Relaxed structures from a DFT study of Sn on Mo's site in Mo (Im-3m)

They can include metastable forms and reference structures, such as a clean host or a free molecule. Learned potentials proposed many of the starting structures, and made any amorphous part.

A periodic cell (Mo215Sn), relaxed in r2SCAN:
216
Lattice="-9.4532 9.4532 9.4532 9.4532 -9.4532 9.4532 9.4532 9.4532 -9.4532" pbc="T T T"
Mo 7.835 7.835 -7.835
Mo 6.297 6.297 -6.297
Mo 9.453 6.289 -6.289
Mo 6.289 9.453 -6.289
Mo 4.727 4.727 -4.727
Mo 7.879 4.727 -4.727
Mo 11.027 4.727 -4.727
Mo 4.727 7.879 -4.727
Mo 7.877 7.877 -4.716
Mo 4.727 11.027 -4.727
Mo 3.156 3.156 -3.156
Mo 6.303 6.303 -3.153
Mo 6.301 3.15 -3.15
Mo 9.453 3.149 -3.149
Mo 12.606 3.15 -3.15
Mo 3.15 6.301 -3.15
Mo 9.453 6.302 -3.148
Mo 3.149 9.453 -3.149
Mo 6.302 9.453 -3.148
Mo 3.15 12.606 -3.15
Mo 1.618 1.618 -1.618
Mo 4.737 1.576 -1.576
Mo 7.879 1.575 -1.575
Mo 11.027 1.575 -1.575
Mo 14.169 1.576 -1.576
Mo 1.576 4.737 -1.576
Mo 4.726 4.726 -1.574
Mo 7.878 4.727 -1.575
Mo 11.029 4.727 -1.575
Mo 1.575 7.879 -1.575
Mo 4.727 7.878 -1.575
Mo 7.878 7.878 -1.574
Mo 1.575 11.027 -1.575
Mo 4.727 11.029 -1.575
Mo 1.576 14.169 -1.576
Sn 0 0 0
Mo 3.135 0 0
Mo 6.292 0 0
Mo 9.453 0 0
Mo 12.614 0 0
Mo 15.771 0 0
Mo 0 3.135 0
Mo 3.164 3.164 0
Mo 6.305 3.151 0
Mo 9.453 3.151 0
Mo 12.601 3.151 0
Mo 0 6.292 0
Mo 3.151 6.305 0
Mo 6.304 6.304 0
Mo 9.453 6.302 0
Mo 0 9.453 0
Mo 3.151 9.453 0
Mo 6.302 9.453 0
Mo 0 12.614 0
Mo 3.151 12.601 0
Mo 0 15.771 0
Mo 1.618 -1.618 1.618
Mo 4.737 -1.576 1.576
Mo 7.879 -1.575 1.575
Mo 11.027 -1.575 1.575
Mo 14.169 -1.576 1.576
Mo -1.618 1.618 1.618
Mo 1.618 1.618 1.618
Mo 4.737 1.576 1.576
Mo 7.879 1.575 1.575
Mo 11.027 1.575 1.575
Mo 14.169 1.576 1.576
Mo -1.576 4.737 1.576
Mo 1.576 4.737 1.576
Mo 4.726 4.726 1.574
Mo 7.878 4.727 1.575
Mo 11.029 4.727 1.575
Mo -1.575 7.879 1.575
Mo 1.575 7.879 1.575
Mo 4.727 7.878 1.575
Mo 7.878 7.878 1.574
Mo -1.575 11.027 1.575
Mo 1.575 11.027 1.575
Mo 4.727 11.029 1.575
Mo -1.576 14.169 1.576
Mo 1.576 14.169 1.576
Mo 6.301 -3.15 3.15
Mo 9.453 -3.149 3.149
Mo 12.606 -3.15 3.15
Mo 0 0 3.135
Mo 6.301 3.15 3.15
Mo 9.453 3.149 3.149
Mo 12.606 3.15 3.15
Mo -3.15 6.301 3.15
Mo 3.15 6.301 3.15
Mo 9.453 6.302 3.148
Mo -3.149 9.453 3.149
Mo 3.149 9.453 3.149
Mo 6.302 9.453 3.148
Mo -3.15 12.606 3.15
Mo 3.15 12.606 3.15
Mo 3.156 -3.156 3.156
Mo 3.164 0 3.164
Mo 6.305 0 3.151
Mo 9.453 0 3.151
Mo 12.601 0 3.151
Mo -3.156 3.156 3.156
Mo 0 3.164 3.164
Mo 3.156 3.156 3.156
Mo 0 6.305 3.151
Mo 6.303 6.303 3.153
Mo 0 9.453 3.151
Mo 0 12.601 3.151
Mo 4.727 -4.727 4.727
Mo 7.879 -4.727 4.727
Mo 11.027 -4.727 4.727
Mo 1.576 -1.576 4.737
Mo 4.726 -1.574 4.726
Mo 7.878 -1.575 4.727
Mo 11.029 -1.575 4.727
Mo -1.576 1.576 4.737
Mo 1.576 1.576 4.737
Mo 4.726 1.574 4.726
Mo 7.878 1.575 4.727
Mo 11.029 1.575 4.727
Mo -4.727 4.727 4.727
Mo -1.574 4.726 4.726
Mo 1.574 4.726 4.726
Mo 4.727 4.727 4.727
Mo 7.879 4.727 4.727
Mo 11.027 4.727 4.727
Mo -4.727 7.879 4.727
Mo -1.575 7.878 4.727
Mo 1.575 7.878 4.727
Mo 4.727 7.879 4.727
Mo 7.877 7.877 4.716
Mo -4.727 11.027 4.727
Mo -1.575 11.029 4.727
Mo 1.575 11.029 4.727
Mo 4.727 11.027 4.727
Mo 6.297 -6.297 6.297
Mo 9.453 -6.289 6.289
Mo 6.303 -3.153 6.303
Mo 3.15 -3.15 6.301
Mo 9.453 -3.148 6.302
Mo 0 0 6.292
Mo 3.151 0 6.305
Mo 6.304 0 6.304
Mo 9.453 0 6.302
Mo -3.15 3.15 6.301
Mo 3.15 3.15 6.301
Mo 9.453 3.148 6.302
Mo 0 3.151 6.305
Mo 6.303 3.153 6.303
Mo -6.297 6.297 6.297
Mo -3.153 6.303 6.303
Mo 0 6.304 6.304
Mo 3.153 6.303 6.303
Mo 6.297 6.297 6.297
Mo 9.453 6.289 6.289
Mo -6.289 9.453 6.289
Mo -3.148 9.453 6.302
Mo 0 9.453 6.302
Mo 3.148 9.453 6.302
Mo 6.289 9.453 6.289
Mo 7.835 -7.835 7.835
Mo -7.835 7.835 7.835
Mo 7.835 7.835 7.835
Mo 4.727 -4.727 7.879
Mo 7.877 -4.716 7.877
Mo 1.575 -1.575 7.879
Mo 4.727 -1.575 7.878
Mo 7.878 -1.574 7.878
Mo -1.575 1.575 7.879
Mo 1.575 1.575 7.879
Mo 4.727 1.575 7.878
Mo 7.878 1.574 7.878
Mo -4.727 4.727 7.879
Mo -1.575 4.727 7.878
Mo 1.575 4.727 7.878
Mo 4.727 4.727 7.879
Mo 7.877 4.716 7.877
Mo -4.716 7.877 7.877
Mo -1.574 7.878 7.878
Mo 1.574 7.878 7.878
Mo 4.716 7.877 7.877
Mo 6.289 -6.289 9.453
Mo 3.149 -3.149 9.453
Mo 6.302 -3.148 9.453
Mo 0 0 9.453
Mo 3.151 0 9.453
Mo 6.302 0 9.453
Mo -3.149 3.149 9.453
Mo 3.149 3.149 9.453
Mo 6.302 3.148 9.453
Mo 0 3.151 9.453
Mo -6.289 6.289 9.453
Mo -3.148 6.302 9.453
Mo 0 6.302 9.453
Mo 3.148 6.302 9.453
Mo 6.289 6.289 9.453
Mo 4.727 -4.727 11.027
Mo 1.575 -1.575 11.027
Mo 4.727 -1.575 11.029
Mo -1.575 1.575 11.027
Mo 1.575 1.575 11.027
Mo 4.727 1.575 11.029
Mo -4.727 4.727 11.027
Mo -1.575 4.727 11.029
Mo 1.575 4.727 11.029
Mo 4.727 4.727 11.027
Mo 3.15 -3.15 12.606
Mo 0 0 12.614
Mo 3.151 0 12.601
Mo -3.15 3.15 12.606
Mo 3.15 3.15 12.606
Mo 0 3.151 12.601
Mo 1.576 -1.576 14.169
Mo -1.576 1.576 14.169
Mo 1.576 1.576 14.169
Mo 0 0 15.771
